Relaxed structures: Im-3m Fe(110) on 4H SiC(10-10)

11 cells of Fe(110) on 2 of SiC(10-10), with [3-3-1] along [1-210]; the film is strained by +0.4% and −2.8% in the plane and +1.3% along its normal. The learned potential PET-MAD placed the film on the substrate, for up to three pairs of terminations. DFT then relaxed up to 6 Å on each side of the interface, with the rest of the substrate held and the rest of the film rigid, and the same atoms of each slab alone.

The strained slab of Im-3m Fe(110) alone (Fe66), relaxed in r2SCAN+rVV10:
66
Lattice="6.1479 0 0 0 10.0628 0 0 0 24" pbc="T T F"
Fe 5.157 0.67 6.904
Fe 2.921 1.584 6.904
Fe 0.685 2.499 6.904
Fe 4.598 3.414 6.904
Fe 2.362 4.329 6.904
Fe 0.126 5.244 6.904
Fe 4.039 6.158 6.904
Fe 1.803 7.073 6.904
Fe 5.715 7.988 6.904
Fe 3.48 8.903 6.904
Fe 1.244 9.818 6.904
Fe 3.2 0.212 8.932
Fe 0.965 1.127 8.932
Fe 4.877 2.042 8.932
Fe 2.641 2.957 8.932
Fe 0.406 3.871 8.932
Fe 4.318 4.786 8.932
Fe 2.083 5.701 8.932
Fe 5.995 6.616 8.932
Fe 3.759 7.53 8.932
Fe 1.524 8.445 8.932
Fe 5.436 9.36 8.932
Fe 5.157 0.67 10.975
Fe 2.921 1.584 10.975
Fe 0.685 2.499 10.975
Fe 4.598 3.414 10.975
Fe 2.362 4.329 10.975
Fe 0.126 5.244 10.975
Fe 4.039 6.158 10.975
Fe 1.803 7.073 10.975
Fe 5.715 7.988 10.975
Fe 3.48 8.903 10.975
Fe 1.244 9.818 10.975
Fe 3.2 0.212 13.023
Fe 0.965 1.127 13.023
Fe 4.877 2.042 13.023
Fe 2.641 2.957 13.023
Fe 0.406 3.871 13.023
Fe 4.318 4.786 13.023
Fe 2.083 5.701 13.023
Fe 5.995 6.616 13.023
Fe 3.759 7.531 13.023
Fe 1.524 8.445 13.023
Fe 5.436 9.36 13.023
Fe 5.157 0.67 15.068
Fe 2.921 1.584 15.068
Fe 0.685 2.499 15.068
Fe 4.598 3.414 15.068
Fe 2.362 4.329 15.068
Fe 0.126 5.244 15.068
Fe 4.039 6.158 15.068
Fe 1.803 7.073 15.068
Fe 5.715 7.988 15.068
Fe 3.48 8.903 15.068
Fe 1.244 9.818 15.068
Fe 3.2 0.212 17.114
Fe 0.965 1.127 17.114
Fe 4.877 2.042 17.114
Fe 2.641 2.957 17.114
Fe 0.406 3.871 17.114
Fe 4.318 4.786 17.114
Fe 2.083 5.701 17.114
Fe 5.995 6.616 17.114
Fe 3.759 7.531 17.114
Fe 1.524 8.445 17.114
Fe 5.436 9.36 17.114
